Relaxed structures from a DFT study of the aqueous equilibrium [Cu(H2O)4]⁺ + C2H2O2S²⁻ ⇌ [Cu(C2H2O2S)(H2O)2]⁻ + 2 H2O; ligand, in any protonation state: thioglycolate

They can include metastable forms and fragments. Learned potentials proposed many of the starting structures.

A dissolved species (2 C, 1 Cu, 6 H, 4 O and 1 S atoms, charge -1, singlet), relaxed in B3LYP-D4 in a continuum of water:
14
pbc="F F F"
Cu 0.866 -0.718 0.93
S -0.204 -1.999 -0.472
C -1.513 -0.871 -1.148
C -0.94 0.133 -2.142
O -0.923 -0.173 -3.364
O -0.494 1.238 -1.687
H -2.249 -1.508 -1.658
H -2.01 -0.344 -0.322
O 2.244 -0.193 2.331
O 0.078 1.427 0.869
H 1.912 0.447 2.982
H 2.613 -0.922 2.853
H 0.794 2.077 0.934
H -0.175 1.405 -0.106

A dissolved species (2 C, 1 Cu, 4 H, 3 O and 1 S atoms, charge -1, singlet), relaxed in B3LYP-D4 in a continuum of water:
11
pbc="F F F"
Cu 1.1 -0.679 -0.373
S 0.764 1.224 -1.388
C -0.703 1.739 -0.404
C -1.35 0.72 0.549
O -0.764 -0.374 0.808
O -2.455 1.06 1.053
H -1.492 2.092 -1.086
H -0.431 2.604 0.225
O 1.806 -2.423 0.327
H 2.412 -2.897 -0.266
H 1.114 -3.066 0.555

A dissolved species (2 C, 1 Cu, 4 H, 3 O and 1 S atoms, charge -1, singlet), relaxed in B3LYP-D4 in a continuum of water:
11
pbc="F F F"
Cu -0.808 1.755 -0.723
S 0.298 0.103 -1.607
C -0.052 -1.321 -0.504
C 0.734 -1.325 0.796
O 0.542 -2.146 1.68
O 1.672 -0.396 0.929
H 0.223 -2.25 -1.031
H -1.117 -1.404 -0.247
O -1.807 3.185 -0.058
H 1.632 0.175 0.111
H -1.318 3.624 0.654

A dissolved species (2 C, 1 Cu, 4 H, 3 O and 1 S atoms, charge -1, singlet), relaxed in B3LYP-D4 in a continuum of water:
11
pbc="F F F"
Cu 0.165 0.017 -1.6
S 1.355 1.285 -0.323
C 1.088 0.555 1.358
C -0.393 0.517 1.738
O -0.877 1.522 2.336
O -1.055 -0.515 1.423
H 1.638 1.196 2.061
H 1.511 -0.458 1.389
O -0.889 -1.078 -2.84
H -0.689 -2.029 -2.82
H -1.852 -1.012 -2.722

A dissolved species with 12 outer waters (2 C, 1 Cu, 28 H, 15 O and 1 S atoms, charge -1, singlet), relaxed in B3LYP-D4 in a continuum of water:
47
pbc="F F F"
Cu 0.048 0.181 -1.612
S -0.543 1.853 -2.901
C -1.36 2.906 -1.633
C -1.485 2.362 -0.21
O -0.984 1.238 0.088
O -2.108 3.082 0.622
H -2.378 3.153 -1.972
H -0.82 3.863 -1.559
O 0.837 -1.302 -0.599
H 1.239 -2.099 -1.035
H 0.219 -1.655 0.097
O -3.142 5.513 -0.056
H -2.763 4.63 0.185
H -3.458 5.881 0.782
O -3.002 -0.38 -2.968
H -2.722 -1.121 -3.526
H -2.251 0.259 -3.018
O 1.009 -4.279 1.09
H 0.286 -3.627 1.192
H 1.778 -3.874 1.559
O 4.618 -1.63 0.43
H 4.607 -2.057 -0.44
H 4.052 -0.822 0.325
O 3.184 -3.078 2.282
H 3.731 -2.598 1.611
H 3.797 -3.685 2.723
O -2.93 -0.841 -0.185
H -2.998 -0.811 -1.166
H -2.342 -0.084 0.013
O 2.84 0.434 0.353
H 2.796 1.135 -0.336
H 2.108 -0.175 0.117
O 2.502 2.441 -1.61
H 1.641 2.242 -2.046
H 3.152 2.397 -2.328
O -0.929 -2.18 1.249
H -1.716 -1.945 0.708
H -0.846 -1.419 1.876
O 1.801 -3.655 -1.451
H 1.558 -4.008 -0.555
H 2.769 -3.694 -1.483
O -2.814 1.988 3.044
H -3.693 1.603 2.912
H -2.57 2.372 2.163
O -0.638 0.215 2.579
H -0.67 0.631 1.681
H -1.41 0.639 3.007

A dissolved species with 12 outer waters (2 C, 1 Cu, 30 H, 16 O and 1 S atoms, charge -1, singlet), relaxed in B3LYP-D4 in a continuum of water:
50
pbc="F F F"
Cu 0.85 -1.252 0.33
S -0.598 -2.652 -0.486
C -1.959 -1.658 -1.249
C -1.464 -0.778 -2.386
O -1.313 -1.292 -3.531
O -1.21 0.439 -2.132
H -2.688 -2.383 -1.634
H -2.431 -1.043 -0.473
O 2.417 -0.319 1.03
O -0.417 1.26 0.266
H 2.322 0.31 1.829
H 3.194 -0.875 1.198
H 0.498 1.531 0.043
H -0.8 0.947 -0.6
O 1.498 -3.56 -2.801
H 0.913 -3.285 -2.055
H 2.247 -4.014 -2.386
O -1.597 0.193 2.542
H -1.133 0.46 1.716
H -1.812 -0.766 2.454
O -2.17 -2.504 2.311
H -1.643 -2.697 1.498
H -1.725 -3.003 3.014
O 1.738 3.676 1.497
H 0.764 3.804 1.487
H 1.923 3.201 0.658
O 1.354 -1.211 -4.343
H 1.612 -2.004 -3.826
H 0.382 -1.172 -4.196
O 2.236 1.376 2.967
H 2.027 2.236 2.525
H 1.474 1.184 3.568
O 2.248 1.95 -0.652
H 1.953 1.701 -1.565
H 2.541 1.118 -0.23
O 1.22 1.298 -3.083
H 1.507 0.46 -3.51
H 0.298 1.082 -2.802
O 0.097 0.776 4.567
H -0.547 0.504 3.861
H 0.275 -0.03 5.073
O -1.1 3.685 1.311
H -0.972 2.818 0.846
H -1.433 4.293 0.634
O -3.011 2.556 3.08
H -2.421 3.087 2.504
H -2.655 1.649 2.964
O -1.077 -3.961 -4.139
H -1.243 -3.021 -3.884
H -0.172 -4.116 -3.815

A dissolved species with 12 outer waters (2 C, 1 Cu, 32 H, 17 O and 1 S atoms, charge -1, singlet), relaxed in B3LYP-D4 in a continuum of water:
53
pbc="F F F"
Cu -0.055 -0.659 1.399
S -1.604 -1.838 0.384
C -2.833 -0.545 -0.119
C -2.294 0.3 -1.26
O -2.455 -0.113 -2.442
O -1.673 1.377 -0.974
H -3.741 -1.068 -0.447
H -3.07 0.087 0.746
O 1.549 -0.368 2.58
O -0.805 1.506 1.543
H 1.379 -0.908 3.399
H 2.384 -0.687 2.15
H 0 2.051 1.652
H -1.134 1.597 0.609
O 1.036 0.908 -1.831
H 0.969 -0.076 -1.911
H 0.144 1.176 -1.534
O 1.759 2.348 2.198
H 2.07 2.936 2.902
H 1.766 1.437 2.573
O 3.671 -0.884 1.001
H 4.582 -0.876 1.331
H 3.535 -0.006 0.541
O -1.473 1.345 -4.517
H -1.321 2.205 -4.07
H -1.827 0.783 -3.78
O 2.861 -2.942 -0.617
H 3.588 -3.191 -1.207
H 3.224 -2.217 -0.052
O -2.753 -2.84 -2.7
H -2.327 -3.091 -1.863
H -2.709 -1.853 -2.675
O -1.957 -1.725 3.768
H -1.909 -1.912 2.806
H -2.167 -0.76 3.799
O 0.719 -1.819 -1.958
H 1.489 -2.237 -1.503
H -0.01 -1.876 -1.3
O -2.46 0.99 3.648
H -1.867 1.248 2.899
H -2.143 1.501 4.407
O 3.081 1.481 -0.122
H 2.321 1.294 -0.732
H 2.675 1.918 0.658
O 0.661 -1.836 4.638
H 0.694 -1.421 5.513
H -0.296 -1.814 4.376
O 0.911 0.264 -5.334
H 0.05 0.661 -5.046
H 0.818 0.144 -6.29
O -1.273 3.488 -2.678
H -0.364 3.779 -2.51
H -1.417 2.74 -2.045
